Relaxed surfaces of Hf2CP (P63/mmc)

Miller indices refer to the conventional cell with roughly a = 3.4 Å, c = 12.0 Å. A slab's termination, or an adsorbate's site, needn't be the most stable one. Unless it was free, the lattice is the bulk crystal's, which may come from another functional.

A (10-10) slab (6 C, 12 Hf and 6 P atoms), relaxed in r2SCAN:
24
Lattice="3.422 0 0 0 11.9643 0 0 0 24.8784" pbc="T T F"
P 1.711 2.991 7.439
Hf 0 1.401 8.657
Hf 0 4.581 8.657
C 1.711 0.167 9.55
C 1.711 5.815 9.55
Hf 0 7.068 10.487
Hf 0 10.878 10.487
P 0 2.991 10.62
P 1.711 8.973 11.113
Hf 1.711 1.301 11.602
Hf 1.711 4.681 11.602
C 0 0 12.439
C 0 5.982 12.439
Hf 1.711 7.283 13.276
Hf 1.711 10.663 13.276
P 1.711 2.991 13.765
P 0 8.973 14.258
Hf 0 1.086 14.391
Hf 0 4.896 14.391
C 1.711 6.149 15.329
C 1.711 11.797 15.329
Hf 0 7.383 16.222
Hf 0 10.563 16.222
P 1.711 8.973 17.439

A (10-10) slab with H added as an adsorbate (12 C, 1 H, 24 Hf and 12 P atoms), relaxed in r2SCAN with the first 26 atoms held:
49
Lattice="6.8439 0 0 0 11.9643 0 0 0 24.8784" pbc="T T F"
P 1.711 2.991 6.189
P 5.133 2.991 6.189
Hf 0 1.401 7.407
Hf 3.422 1.401 7.407
Hf 0 4.581 7.407
Hf 3.422 4.581 7.407
C 1.711 0.167 8.3
C 5.133 0.167 8.3
C 1.711 5.815 8.3
C 5.133 5.815 8.3
Hf 0 7.068 9.237
Hf 3.422 7.068 9.237
Hf 0 10.878 9.237
Hf 3.422 10.878 9.237
P 0 2.991 9.37
P 3.422 2.991 9.37
P 1.711 8.973 9.863
P 5.133 8.973 9.863
Hf 1.711 1.301 10.352
Hf 5.133 1.301 10.352
Hf 1.711 4.681 10.352
Hf 5.133 4.681 10.352
C 0 0 11.189
C 3.422 0 11.189
C 0 5.982 11.189
C 3.422 5.982 11.189
Hf 1.711 7.28 12.04
Hf 5.133 7.28 12.029
Hf 1.711 10.666 12.04
Hf 5.133 10.667 12.029
P 1.711 2.991 12.513
P 5.133 2.991 12.501
P 3.425 8.973 13.013
P 6.841 8.973 13.014
Hf 0.004 1.095 13.134
Hf 3.418 1.096 13.134
Hf 0.004 4.887 13.134
Hf 3.418 4.887 13.134
C 1.711 6.143 14.077
C 5.133 6.121 14.095
C 1.711 11.804 14.077
C 5.133 11.825 14.095
Hf 3.457 7.358 14.938
Hf 6.809 7.359 14.939
Hf 3.457 10.588 14.938
Hf 6.809 10.589 14.939
P 1.712 8.973 16.213
P 5.132 8.973 16.178
H 1.722 8.972 17.626

A (10-10) slab with H added as an adsorbate (12 C, 1 H, 24 Hf and 12 P atoms), relaxed in r2SCAN with the first 26 atoms held:
49
Lattice="6.8439 0 0 0 11.9643 0 0 0 24.8784" pbc="T T F"
P 1.711 2.991 6.189
P 5.133 2.991 6.189
Hf 0 1.401 7.407
Hf 3.422 1.401 7.407
Hf 0 4.581 7.407
Hf 3.422 4.581 7.407
C 1.711 0.167 8.3
C 5.133 0.167 8.3
C 1.711 5.815 8.3
C 5.133 5.815 8.3
Hf 0 7.068 9.237
Hf 3.422 7.068 9.237
Hf 0 10.878 9.237
Hf 3.422 10.878 9.237
P 0 2.991 9.37
P 3.422 2.991 9.37
P 1.711 8.973 9.863
P 5.133 8.973 9.863
Hf 1.711 1.301 10.352
Hf 5.133 1.301 10.352
Hf 1.711 4.681 10.352
Hf 5.133 4.681 10.352
C 0 0 11.189
C 3.422 0 11.189
C 0 5.982 11.189
C 3.422 5.982 11.189
Hf 1.711 7.279 12.025
Hf 5.133 7.279 12.026
Hf 1.711 10.687 12.041
Hf 5.133 10.656 12.025
P 1.711 2.983 12.524
P 5.133 2.994 12.505
P 0.005 8.974 13.008
P 3.417 8.974 13.008
Hf 3.469 1.09 13.113
Hf 6.797 1.09 13.113
Hf 0.002 4.893 13.137
Hf 3.42 4.893 13.137
C 1.711 6.138 14.078
C 5.133 6.145 14.074
C 1.711 11.811 14.128
C 5.133 11.789 14.091
H 1.711 0.706 14.853
Hf 0.006 7.369 14.967
Hf 3.416 7.369 14.967
Hf 3.468 10.514 14.989
Hf 6.798 10.514 14.989
P 5.133 8.938 16.206
P 1.711 8.961 16.191
